Relaxed structures from a DFT study of CCN adsorbed on Si-terminated Mo3Si(110)

They can include metastable forms and reference structures, such as a clean host or a free molecule. Learned potentials proposed many of the starting structures, and made any amorphous part.

A slab (C2Mo48NSi24), relaxed in rev-vdW-DF2 with the first 32 atoms held:
75
Lattice="11.9807 0 0 -3.9936 11.2955 0 0 0 22.5" pbc="T T F"
Si 5.99 0 6
Si 9.984 1.412 6
Si 1.997 2.824 6
Si 5.99 4.236 6
Si -1.997 5.648 6
Si 1.997 7.06 6
Si 5.99 8.472 6
Si -1.997 9.884 6
Mo 0.499 0.706 6.865
Mo 3.494 0.706 6.865
Mo -0.499 3.53 6.865
Mo 8.486 3.53 6.865
Mo 4.493 6.354 6.865
Mo 7.488 6.354 6.865
Mo 0.499 9.178 6.865
Mo 3.494 9.178 6.865
Mo 7.987 0.706 7.729
Mo 5.99 2.118 7.729
Mo 3.994 3.53 7.729
Mo 1.997 4.942 7.729
Mo 0 6.354 7.729
Mo -1.997 7.766 7.729
Mo 7.987 9.178 7.729
Mo 5.99 10.589 7.729
Mo 1.498 2.118 8.594
Mo 10.483 2.118 8.594
Mo 6.489 4.942 8.594
Mo 9.485 4.942 8.594
Mo 2.496 7.766 8.594
Mo 5.491 7.766 8.594
Mo -1.498 10.589 8.594
Mo 1.498 10.589 8.594
Si 0.006 0.008 9.437
Si 3.985 1.395 9.442
Si 7.997 2.837 9.439
Si -0.006 4.228 9.437
Si 3.995 5.661 9.427
Si 7.982 7.048 9.437
Si 0.009 8.489 9.443
Si 3.996 9.874 9.44
Mo 9.434 0.634 10.343
Mo 6.555 0.775 10.316
Mo 5.431 3.438 10.315
Mo 2.557 3.616 10.315
Mo 1.436 6.272 10.323
Mo -1.437 6.439 10.318
Mo -2.558 9.099 10.317
Mo 6.552 9.254 10.318
Mo -0.003 2.125 11.142
Mo 5.975 6.332 11.131
Mo 1.995 0.708 11.171
Mo 9.994 3.563 11.159
Mo 7.987 4.949 11.161
Mo 3.989 7.774 11.157
Mo 1.993 9.183 11.175
Mo -0.002 10.591 11.169
Mo 4.452 2.055 12.11
Mo 7.51 2.204 12.083
Mo 0.451 4.882 12.11
Mo 3.533 5.005 12.105
Mo 8.429 7.711 12.11
Mo -0.459 7.845 12.108
Mo 4.493 10.502 12.143
Mo 7.509 10.715 12.133
Si 6.056 0.067 12.701
Si 9.922 1.481 12.741
Si 2.034 2.889 12.684
Si 5.934 4.185 12.688
Si -1.954 5.739 12.693
Si 1.948 6.999 12.691
Si 6.041 8.439 12.671
Si -2.069 9.837 12.704
C 6.044 11.135 13.64
C 5.957 10.855 15.003
N 5.879 10.586 16.143

A slab (C2Mo48NSi24), relaxed in rev-vdW-DF2 with the first 32 atoms held:
75
Lattice="11.9807 0 0 -3.9936 11.2955 0 0 0 22.5" pbc="T T F"
Si 5.99 0 6
Si 9.984 1.412 6
Si 1.997 2.824 6
Si 5.99 4.236 6
Si -1.997 5.648 6
Si 1.997 7.06 6
Si 5.99 8.472 6
Si -1.997 9.884 6
Mo 0.499 0.706 6.865
Mo 3.494 0.706 6.865
Mo -0.499 3.53 6.865
Mo 8.486 3.53 6.865
Mo 4.493 6.354 6.865
Mo 7.488 6.354 6.865
Mo 0.499 9.178 6.865
Mo 3.494 9.178 6.865
Mo 7.987 0.706 7.729
Mo 5.99 2.118 7.729
Mo 3.994 3.53 7.729
Mo 1.997 4.942 7.729
Mo 0 6.354 7.729
Mo -1.997 7.766 7.729
Mo 7.987 9.178 7.729
Mo 5.99 10.589 7.729
Mo 1.498 2.118 8.594
Mo 10.483 2.118 8.594
Mo 6.489 4.942 8.594
Mo 9.485 4.942 8.594
Mo 2.496 7.766 8.594
Mo 5.491 7.766 8.594
Mo -1.498 10.589 8.594
Mo 1.498 10.589 8.594
Si 0.021 0.014 9.442
Si 7.996 2.832 9.434
Si -0.005 4.226 9.439
Si 3.995 5.658 9.434
Si 7.983 7.055 9.444
Si 0.004 8.476 9.427
Si 3.98 9.871 9.431
Si 3.975 1.399 9.46
Mo 9.417 0.621 10.313
Mo 6.534 0.793 10.319
Mo 5.44 3.462 10.296
Mo 1.436 6.273 10.309
Mo -1.447 6.437 10.312
Mo -2.547 9.12 10.337
Mo 6.543 9.262 10.308
Mo 2.556 3.603 10.356
Mo -0.015 2.104 11.129
Mo 0.007 10.556 11.127
Mo 2.014 0.708 11.221
Mo 9.978 3.53 11.158
Mo 7.978 4.934 11.163
Mo 5.993 6.356 11.159
Mo 4.003 7.774 11.153
Mo 1.998 9.159 11.154
Mo 4.492 1.995 12.119
Mo 7.519 2.171 12.104
Mo 0.424 4.909 12.117
Mo 3.55 5.041 12.084
Mo 8.439 7.704 12.092
Mo -0.459 7.831 12.089
Mo 4.443 10.527 12.1
Mo 7.527 10.638 12.076
Si 6.038 0.022 12.693
Si 9.954 1.351 12.681
Si 5.928 4.159 12.692
Si -1.972 5.713 12.689
Si 1.948 7.001 12.679
Si 6.037 8.538 12.685
Si 1.965 3.055 12.793
Si -2.065 9.714 12.856
C 2.734 1.486 13.313
C 2.464 0.383 14.006
N -1.77 10.575 14.485

A slab (C2Mo48NSi24), relaxed in rev-vdW-DF2 with the first 32 atoms held:
75
Lattice="11.9807 0 0 -3.9936 11.2955 0 0 0 22.5" pbc="T T F"
Si 5.99 0 6
Si 9.984 1.412 6
Si 1.997 2.824 6
Si 5.99 4.236 6
Si -1.997 5.648 6
Si 1.997 7.06 6
Si 5.99 8.472 6
Si -1.997 9.884 6
Mo 0.499 0.706 6.865
Mo 3.494 0.706 6.865
Mo -0.499 3.53 6.865
Mo 8.486 3.53 6.865
Mo 4.493 6.354 6.865
Mo 7.488 6.354 6.865
Mo 0.499 9.178 6.865
Mo 3.494 9.178 6.865
Mo 7.987 0.706 7.729
Mo 5.99 2.118 7.729
Mo 3.994 3.53 7.729
Mo 1.997 4.942 7.729
Mo 0 6.354 7.729
Mo -1.997 7.766 7.729
Mo 7.987 9.178 7.729
Mo 5.99 10.589 7.729
Mo 1.498 2.118 8.594
Mo 10.483 2.118 8.594
Mo 6.489 4.942 8.594
Mo 9.485 4.942 8.594
Mo 2.496 7.766 8.594
Mo 5.491 7.766 8.594
Mo -1.498 10.589 8.594
Mo 1.498 10.589 8.594
Si 0.005 0.005 9.426
Si 3.995 1.422 9.435
Si 7.993 2.841 9.44
Si -0.013 4.225 9.437
Si 4.008 5.65 9.439
Si 7.983 7.06 9.418
Si 0.013 8.487 9.441
Si 3.981 9.867 9.442
Mo 9.423 0.619 10.316
Mo 6.538 0.785 10.309
Mo 2.532 3.612 10.334
Mo 1.461 6.271 10.32
Mo -1.434 6.448 10.317
Mo -2.557 9.095 10.318
Mo 6.545 9.265 10.321
Mo 5.443 3.46 10.392
Mo 1.98 0.697 11.14
Mo 8.033 4.987 11.137
Mo 6.003 6.372 11.12
Mo -0.035 2.083 11.159
Mo 9.984 3.528 11.158
Mo 3.991 7.764 11.169
Mo 1.995 9.176 11.173
Mo 0 10.59 11.165
Mo 4.348 1.984 12.081
Mo 7.531 2.188 12.086
Mo 0.419 4.882 12.08
Mo 3.554 4.986 12.116
Mo 8.444 7.712 12.113
Mo -0.447 7.834 12.109
Mo 4.439 10.527 12.109
Mo 7.523 10.644 12.109
Si 6.025 0.091 12.703
Si 9.91 1.333 12.692
Si 1.867 2.845 12.723
Si 6.219 4.298 12.744
Si -1.941 5.731 12.695
Si 1.965 6.97 12.702
Si 6.026 8.521 12.688
Si -2.042 9.822 12.686
C 3.371 3.135 13.726
C 4.355 3.886 14.163
N 5.396 4.556 14.361
